Relaxed structures: amorphous Al46Hf29Ta25 oxide

A learned potential made each cell by melting and quenching, and DFT then relaxed it at 0 K.

A cell of the glass, with its volume free (Al16Hf10O64Ta8), relaxed in r2SCAN+rVV10:
98
Lattice="10.7202 0 0 0 10.7202 0 0 0 10.7202" pbc="T T T"
O 4.591 4.263 0.128
Hf 0.359 3.381 0.449
Al 7.795 9.659 0.394
Hf 9.65 6.811 0.658
Hf 0.218 0.405 0.802
Al 3.279 10.399 0.852
O 9.366 2.236 1.048
O 8.066 7.996 1.011
O 3.233 6.491 1.174
O 5.274 1.895 1.271
O 5.529 7.95 1.591
O 1.739 10.082 1.677
O 7.173 10.609 1.723
O 1.197 2.038 1.792
O 7.009 3.881 1.846
O 0.177 6.957 2.204
O 10.622 4.072 2.423
O 8.601 5.895 2.382
Al 4.129 7.158 2.449
O 4.162 10.41 2.353
O 9.88 10.538 2.374
Al 5.691 0.577 2.469
Ta 8.639 3.296 2.45
Hf 5.167 3.508 2.667
Hf 7.132 7.225 2.765
O 3.21 3.721 2.865
O 5.288 5.96 3.099
O 8.213 1.852 3.517
O 3.122 8.033 3.533
Hf 1.553 3.072 3.556
Ta 10.258 5.873 3.618
O 8.215 8.645 3.565
Ta 8.452 10.5 3.566
Hf 2.521 9.859 3.656
O 5.204 1.784 3.753
O 6.483 10.516 4.146
O 9.027 4.297 4.233
O 1.242 5.162 4.157
O 1.667 1.137 4.301
O 5.906 4.002 4.584
Al 5.59 5.699 4.877
O 7.026 6.732 4.851
O 9.454 0.021 5.127
O 10.046 7.071 5.054
O 1.088 9.478 5.156
O 3.797 10.37 5.168
Ta 5.304 0.596 5.438
Al 2.443 5.373 5.457
O 4.026 6.144 5.546
O 10.464 2.451 5.664
Al 8.98 3.389 5.745
O 2.469 3.637 5.69
Ta 0.454 0.675 5.821
Al 0.589 7.98 5.94
Al 6.057 3.514 6.278
O 1.632 6.616 6.341
O 4.757 2.298 6.405
O 7.532 2.508 6.44
O 8.846 4.881 6.719
O 6.043 5.231 6.815
Hf 7.707 6.678 6.84
Al 3.066 2.589 6.938
O 6.013 10.558 6.971
O 1.979 1.178 7.145
O 6.135 7.906 7.356
O 10.568 0.012 7.475
Hf 4.38 6.923 7.515
O 8.5 8.49 7.557
O 0.378 8.157 7.681
O 3.245 8.45 7.855
Al 6.925 9.442 8.007
Al 1.366 6.526 8.128
Al 7.711 1.723 8.155
O 3.042 5.536 8.243
O 0.277 5.164 8.312
O 8.154 0.037 8.363
O 3.19 2.665 8.681
O 8.96 2.87 8.656
Ta 9.26 4.707 8.69
Ta 9.843 9.439 8.651
O 7.98 6.069 8.795
O 6.229 2.194 8.934
Al 2.006 1.169 9.033
Al 2.413 8.743 9.374
O 4.859 6.799 9.58
O 1.276 10.114 9.581
O 1.861 7.117 9.751
O 6.559 9.23 9.844
O 0.628 1.823 9.945
O 10.019 7.914 9.862
Hf 4.707 2.425 10.099
Ta 3.294 5.597 10.292
O 3.276 0.927 10.363
O 3.735 9.067 10.545
O 9.362 10.24 10.472
O 1.86 4.447 10.63
Al 5.275 8.198 10.555
O 9.652 4.881 10.67

A cell of the glass, with its volume free (Al15Hf10O65Ta9), relaxed in r2SCAN+rVV10:
99
Lattice="10.5874 0 0 0 10.5874 0 0 0 10.5874" pbc="T T T"
Hf 3.84 3.119 0.011
Ta 3.309 10.025 0.227
O 7.43 8.041 0.343
O 5.78 2.919 0.394
O 0.079 7.034 0.493
O 2.783 5.058 0.62
Al 3.59 6.684 0.745
O 2.575 8.097 0.809
O 1.533 10.355 1.049
O 5.255 7.183 1.237
Hf 0.886 1.752 1.31
Al 7.134 2.032 1.337
Al 0.941 8.521 1.286
O 8.051 3.716 1.403
Ta 6.158 9.256 1.409
O 7.041 0.25 1.523
O 9.76 9.066 1.477
O 2.674 2.666 1.656
O 0.423 4.164 1.772
O 4.369 9.908 1.789
O 9.692 1.902 2.522
Al 9.396 3.769 2.633
O 3.373 6.396 2.616
O 4.634 4.05 2.67
Hf 2.581 4.463 2.716
O 6.813 2.248 3.126
O 1.037 8.177 3.092
Al 4.996 7.218 3.165
O 6.101 8.638 3.205
O 1.376 1.265 3.308
Hf 9.759 8.993 3.453
Ta 6.212 4.152 3.667
O 8.242 4.695 3.765
Al 2.327 7.255 3.829
O 5.961 5.985 3.925
O 8.046 10.045 3.917
O 4.62 0.659 4.111
O 10.453 3.608 4.198
Al 7.162 0.956 4.265
O 1.622 5.695 4.265
O 8.69 7.549 4.32
O 3.805 8.053 4.32
O 2.59 3.44 4.417
Ta 10.324 1.553 4.452
Hf 2.92 1.435 4.668
O 10.501 10.302 4.725
Al 8.687 5.918 4.965
O 8.505 1.803 5.232
Al 7.645 8.845 5.231
Hf 4.733 9.629 5.316
O 5.801 3.587 5.384
Ta 1.108 4.227 5.621
O 2.711 10.192 5.591
O 6.494 0.338 5.791
O 0.975 2.115 5.818
O 6.131 8.135 5.759
O 10.189 5.567 5.912
O 3.66 2.156 6.435
O 7.781 5.971 6.491
O 2.7 4.741 6.637
O 8.565 9.039 6.629
Al 6.306 6.83 6.943
O 2.979 7.633 7.022
Hf 7.531 1.607 7.149
Ta 4.646 3.562 7.055
O 5.026 5.626 7.098
O 0.635 8.841 7.316
O 4.522 9.833 7.345
Ta 2.328 9.528 7.414
O 0.303 3.784 7.488
Hf 9.298 5.228 7.784
O 9.439 1.283 7.93
O 8.133 3.587 7.888
Al 9.591 8.597 7.88
O 1.742 0.787 8
O 5.909 2.556 7.976
Ta 3.216 6.101 8.041
O 6.322 7.824 8.403
O 7.206 0.114 8.483
Ta 0.561 2.079 8.515
Al 5.865 9.546 8.468
O 9.295 7.046 8.742
O 3.848 4.049 8.797
O 1.525 5.905 8.839
O 2.721 9.218 9.204
Al 8.824 0.499 9.504
O 9.413 9.429 9.453
O 4.215 6.68 9.611
O 6.745 5.506 9.747
O 9.54 4.545 9.78
Hf 7.545 3.774 9.924
O 1.437 3.084 9.966
Al 6.051 7.061 10.041
O 5.233 9.41 10.144
O 3.538 1.193 10.203
O 10.429 1.25 10.167
O 7.959 1.777 10.323
Hf 0.695 5.141 10.514
Al 9.182 7.995 10.499

A cell of the glass, with its volume free (Al16Hf10O64Ta8), relaxed in r2SCAN+rVV10:
98
Lattice="10.5866 0 0 0 10.5866 0 0 0 10.5866" pbc="T T T"
O 1.131 2.937 0.036
Ta 6.182 4.246 0.01
Al 3.019 8.955 0.087
O 2.363 5.131 0.187
O 1.339 8.04 0.185
Al 3.794 1.325 0.639
O 5.362 0.374 0.779
O 10.145 1.192 0.78
Hf 8.282 1.883 0.893
O 2.444 10.551 0.919
O 7.52 5.6 0.954
O 8.427 8.138 1.119
Al 9.151 5.024 1.203
O 6.534 2.96 1.456
O 4.841 4.785 1.573
Hf 3.366 6.302 1.58
Hf 10.497 7.767 1.566
O 3.791 8.311 1.59
Al 0.442 2.719 1.666
O 9.372 3.38 1.814
O 7.715 0.347 2.119
O 0.194 9.497 2.26
O 4.233 1.755 2.358
O 9.781 6.042 2.545
Al 7.941 9.155 2.517
Al 1.547 10.52 2.469
O 1.638 6.749 2.592
Ta 5.819 0.621 2.801
O 1.076 4.041 2.75
O 6.159 9.153 2.801
O 1.213 1.626 2.878
Ta 5.194 3.575 3.074
O 4.42 6.562 3.397
Al 0.623 5.583 3.467
Hf 4.344 8.577 3.494
O 2.668 9.752 3.576
O 6.38 2.115 3.761
O 3.529 3.712 3.887
O 8.88 8.742 3.883
O 6.093 4.839 4.11
O 4.807 0.014 4.421
Hf 1.725 3.024 4.401
O 7.296 10.526 5.122
O 0.851 5.131 5.153
Al 2.859 10.371 5.235
Ta 5.251 6.095 5.332
Al 8.814 9.65 5.343
O 2.025 1.275 5.378
O 4.193 7.852 5.399
O 6.735 7.326 5.833
O 4.954 2.403 5.873
O 1.956 9.029 6.007
O 0.401 2.909 6.054
O 3.862 5.048 6.109
O 10.201 10.482 6.093
Ta 5.95 0.744 6.196
Al 0.596 1.266 6.652
O 6.209 5.001 6.688
O 3.999 10.29 6.693
O 7.365 1.906 6.816
Al 0.366 4.506 6.787
O 8.83 8.557 6.839
Al 3.502 8.466 6.937
Ta 4.874 3.735 7.232
Hf 0.431 8.912 7.407
Ta 7.117 8.024 7.536
O 6.54 9.852 7.493
O 9.341 4.471 7.66
O 5.005 7.575 7.713
O 1.648 0.36 7.817
O 3.134 2.755 7.753
O 0.005 6.912 8
O 2.28 7.896 8.105
Al 3.419 0.753 8.158
O 5.194 1.25 8.18
O 10.14 1.794 8.301
Hf 8.305 2.724 8.301
O 1.358 4.669 8.315
O 3.973 4.942 8.701
O 6.246 3.622 8.757
Al 9.41 5.852 8.75
O 7.932 6.739 8.829
Al 4.589 6.543 9.019
O 10.544 9.641 9.192
Hf 1.547 6.516 9.391
O 3.938 9.871 9.384
Ta 2.639 3.552 9.53
Hf 6.002 10.469 9.477
Hf 0.667 0.821 9.7
O 7.647 1.157 9.683
O 2.739 1.488 9.714
O 6.678 8.599 9.658
O 5.827 6.141 10.137
O 8.192 3.661 10.184
O 3.477 7.201 10.154
O 10.096 5.889 10.426
O 4.335 3.034 10.492
Al 7.324 7.168 10.572

A cell of the glass, with its volume free (Al15Hf10O65Ta9), relaxed in r2SCAN+rVV10:
99
Lattice="10.5131 0 0 0 10.5131 0 0 0 10.5131" pbc="T T T"
Ta 7.864 3.17 0.1
O 1.929 3.701 0.059
Ta 1.717 5.567 0.128
Ta 1.227 1.845 0.174
Al 0.617 8.94 0.24
O 3.588 5.932 0.694
O 1.787 7.661 0.698
O 9.55 8.383 0.681
O 0.592 0.074 0.793
O 9.018 1.893 0.822
O 4.369 3.263 0.761
O 6.691 9.56 0.783
O 3.958 9.119 1
Hf 9.405 6.423 1.44
O 4.966 0.976 1.509
O 8.461 4.678 1.514
Al 8.107 8.947 1.552
O 0.716 2.404 1.944
O 6.8 2.912 1.913
O 0.756 5.484 1.945
Ta 3.343 7.517 2.03
Al 9.922 1.034 2.233
Al 5.14 2.543 2.187
Al 5.253 9.876 2.182
O 7.699 7.458 2.496
O 8.831 10.162 2.507
O 5.141 8.029 2.741
Al 7.255 4.316 2.769
O 5.908 5.454 2.985
O 2.193 8.451 3.123
O 10.021 7.392 3.298
O 0.773 0.58 3.428
O 2.592 3.771 3.414
O 3.361 6.122 3.46
Al 1.435 2.32 3.649
Al 1.241 4.958 3.553
O 6.416 10.168 3.651
O 4.027 10.366 3.692
O 8.921 1.686 3.84
O 5.021 3.036 3.854
Al 8.075 0.15 4.029
Ta 6.428 7.059 3.969
O 0.279 3.585 4.196
O 7.926 4.23 4.35
Ta 4.211 4.633 4.352
Hf 2.125 10.006 4.372
Al 9.233 3.125 4.765
O 0.895 6.025 4.933
O 2.217 1.595 5.097
O 8.114 6.797 5.122
Ta 9.982 7.497 5.1
O 8.788 9.429 5.157
O 5.582 8.169 5.314
Ta 5.189 10.248 5.328
O 5.692 5.646 5.385
O 0.789 8.888 5.622
O 7.063 0.765 5.83
O 3.28 4.336 5.989
O 3.41 9.483 5.959
O 4.559 1.394 6.269
O 9.134 3.681 6.443
Hf 7.437 4.854 6.353
O 2.85 7.154 6.81
Hf 2.688 2.133 6.943
Hf 1.715 5.487 6.859
Ta 8.493 10.386 6.885
O 9.736 1.208 6.951
O 6.469 3.374 7.138
O 10.477 6.602 7.09
O 5.655 9.715 7.158
O 1.146 3.508 7.285
Hf 4.752 7.826 7.376
Hf 1.84 8.986 7.434
O 2.074 0.429 7.67
O 8.858 8.757 7.708
Hf 5.941 1.622 7.769
Al 10.004 2.84 7.822
O 7.83 6.099 7.869
O 5.079 5.99 8.306
O 7.499 0.313 8.519
O 4.153 2.701 8.621
O 3.411 8.697 8.723
O 2.41 5.502 8.845
Hf 9.395 7.186 8.753
O 6.139 8.065 9.005
O 0.605 8.622 9.009
O 0.323 1.947 9.147
O 8.854 3.533 9.08
Al 6.67 6.334 9.268
O 5.049 0.215 9.412
Al 6.502 9.694 9.532
Hf 4.398 4.556 9.656
O 6.396 2.217 9.819
Al 3.622 9.868 9.974
O 10.458 6.022 10.102
O 6.318 4.803 10.153
O 2.906 0.961 10.343
O 8.063 6.776 10.293
Al 4.649 1.729 10.364

A cell of the glass, with its volume free (Al17Hf10O68Ta9), relaxed in r2SCAN+rVV10:
104
Lattice="10.7619 0 0 0 10.7619 0 0 0 10.7619" pbc="T T T"
O 3.018 3.34 0.003
O 7.524 0.921 0.127
O 1.968 0.953 0.127
Ta 4.871 4.665 0.127
Ta 3.903 1.469 0.334
Hf 10.308 9.478 0.251
O 3.374 5.671 0.743
Hf 2.446 7.469 0.778
O 6.454 8.872 0.92
Al 9.713 6.186 1.038
O 8.366 3.262 1.162
O 0.779 5.669 1.151
O 7.964 6.927 1.241
O 4.787 10.735 1.262
O 10.02 0.7 1.374
O 1.154 8.971 1.409
O 5.866 4.558 1.712
Ta 1.057 1.507 1.787
Ta 8.164 1.523 1.755
O 3.074 1.803 2.237
O 0.687 3.207 2.332
O 9.449 8.786 2.322
Ta 7.486 8.364 2.39
O 6.305 1.786 2.557
O 3.166 8.109 2.597
O 9.579 5.646 2.708
Al 5.712 0.053 2.804
O 7.605 10.5 2.922
Ta 0.737 5.019 3.236
O 1.061 0.433 3.337
Hf 0.682 8.821 3.339
Hf 6.263 3.694 3.393
O 5.717 9.033 3.35
O 8.803 2.115 3.53
O 0.873 6.93 3.639
O 2.479 4.735 3.787
O 7.255 7.057 3.908
O 4.346 0.157 3.998
Al 3.447 1.654 4.005
Ta 3.888 8.895 4.098
O 5.243 5.3 4.183
Al 8.662 5.939 4.153
O 4.592 2.936 4.312
O 7.856 4.393 4.437
Hf 8.59 0.308 4.708
O 10.555 4.289 4.678
Al 3.825 4.487 4.818
O 2.138 9.448 4.811
O 10.265 9.647 4.765
Al 9.226 3.155 5.004
O 4.271 7.445 5.105
Al 5.866 6.627 5.202
O 2.33 1.798 5.408
O 10.087 1.523 5.49
O 9.357 6.827 5.483
Hf 0.914 0.319 5.606
O 7.387 1.444 5.694
O 8.121 9.439 5.851
O 3.357 4.095 6.461
Ta 9.745 8.343 6.5
O 5.789 5.228 6.617
O 6.302 7.626 6.616
O 8.646 3.543 6.677
O 5.116 10.34 6.875
O 0.788 7.584 7.045
Al 2.258 2.771 7.076
O 10.704 10.022 7.109
Al 7.362 4.606 7.266
Al 7.735 2.056 7.351
Hf 6.745 9.432 7.357
O 1.043 1.45 7.625
Al 4.724 3.62 7.578
O 3.699 7.402 7.728
O 6.412 3.133 7.822
O 2.503 10.048 7.823
Al 3.989 0.296 7.95
O 3.749 2.062 7.855
O 8.75 8.137 8.023
O 7.697 0.418 8.053
Hf 5.446 6.581 8.286
Ta 2.069 7.996 8.313
O 1.273 3.719 8.363
O 7.505 5.931 8.372
Al 0.881 10.598 8.497
Al 0.047 2.37 8.886
O 4.434 4.783 8.887
O 8.932 2.527 8.979
O 6.157 8.498 9.13
O 10.362 0.567 9.527
Al 8.535 0.444 9.555
O 1.792 6.596 9.608
O 0.984 9.161 9.555
O 4.497 0.165 9.652
Hf 8.005 7.293 9.896
O 8.538 9.491 10.12
Hf 1.622 4.599 10.234
O 9.057 5.356 10.345
O 5.939 6.167 10.308
Al 9.077 3.652 10.391
O 3.684 8.439 10.441
O 0.077 3.219 10.503
Al 5.157 9.438 10.587
O 5.292 2.695 10.723
O 9.986 7.549 10.686

A cell of the glass, with its volume free (Al16Hf10O64Ta8), relaxed in r2SCAN+rVV10:
98
Lattice="10.6809 0 0 0 10.6809 0 0 0 10.6809" pbc="T T T"
O 8.852 2.462 0.071
O 1.096 4.637 0.122
O 3.828 0.67 0.414
O 1.249 1.535 0.427
Hf 1.934 7.529 0.573
O 6.927 8.882 0.561
O 9.198 5.129 0.7
O 1.537 9.509 0.736
Al 4.937 2.278 0.866
O 3.185 6.025 1.01
O 9.297 9.211 1.067
O 6.341 1.231 1.311
Al 7.664 2.476 1.334
O 6.325 3.675 1.412
O 5.801 6.635 1.355
O 3.519 3.259 1.469
O 0.434 6.982 1.698
Al 3.244 10.208 1.673
O 0.021 3.221 1.759
O 3.379 8.428 1.879
Ta 10.555 5.15 2.095
Al 7.829 8.728 2.057
Ta 0.134 9.818 2.077
Al 0.99 1.792 2.239
O 10.187 0.808 2.443
Ta 4.382 6.868 2.484
O 1.921 0.165 2.742
O 4.364 0.145 3.015
Al 5.822 4.049 3.031
O 7.891 2.252 3.118
O 1.613 5.035 3.133
O 8.127 7.367 3.09
Al 3.057 3.835 3.183
O 4.426 5.08 3.158
Hf 6.278 0.746 3.337
O 7.369 9.844 3.312
O 1.928 2.447 3.598
O 4.929 2.663 3.673
O 9.507 4.685 3.653
O 5.4 7.888 3.734
O 0.066 9.023 3.698
Al 2.984 0.502 4.205
Al 8.37 3.488 4.255
O 6.81 4.331 4.43
O 3.141 6.995 4.456
Hf 7.234 7.736 4.806
O 0.041 6.635 4.958
O 3.003 4.176 5.13
O 3.125 9.667 5.061
Ta 1.845 5.758 5.205
Al 10.22 8.347 5.174
O 6.252 1.166 5.373
Al 1.782 2.775 5.429
O 3.331 1.641 5.516
Al 4.9 2.357 5.45
Ta 4.279 8.319 5.525
O 0.613 4.231 5.732
O 8.184 6.155 5.698
O 8.617 8.929 5.713
Al 9.768 5.271 5.78
O 5.985 9.23 5.806
O 8.724 3.62 6.013
O 5.671 6.607 5.955
O 0.881 1.428 6.064
Hf 6.666 5.002 6.413
O 0.548 8.867 6.528
O 9.022 0.837 6.726
O 5.338 3.405 6.802
Hf 7.289 10.519 6.77
O 1.759 6.482 6.933
O 3.798 8.096 7.258
Hf 0.226 0.187 7.394
O 9.877 6.173 7.495
Hf 8.769 2.59 7.856
Ta 0.378 7.569 8.031
O 6.999 1.656 8.102
O 4.254 1.149 8.188
O 7.518 4.441 8.23
Al 5.44 2.45 8.33
O 7.363 9.61 8.476
O 10.099 9.274 8.605
O 1.847 10.591 8.622
Al 3.6 7.149 8.671
O 10.316 1.561 8.824
O 10.011 3.971 8.854
O 3.824 5.451 8.908
O 2.097 2.895 9.21
O 1.891 7.48 9.242
Ta 2.876 1.159 9.439
Hf 8.844 5.548 9.434
O 7.363 6.996 9.572
O 10.009 7.193 9.741
Hf 8.51 8.744 9.796
O 4.778 2.974 9.905
O 4.412 7.962 9.96
Ta 0.053 2.912 10.374
Hf 3.108 4.374 10.356
Al 5.964 7.581 10.552
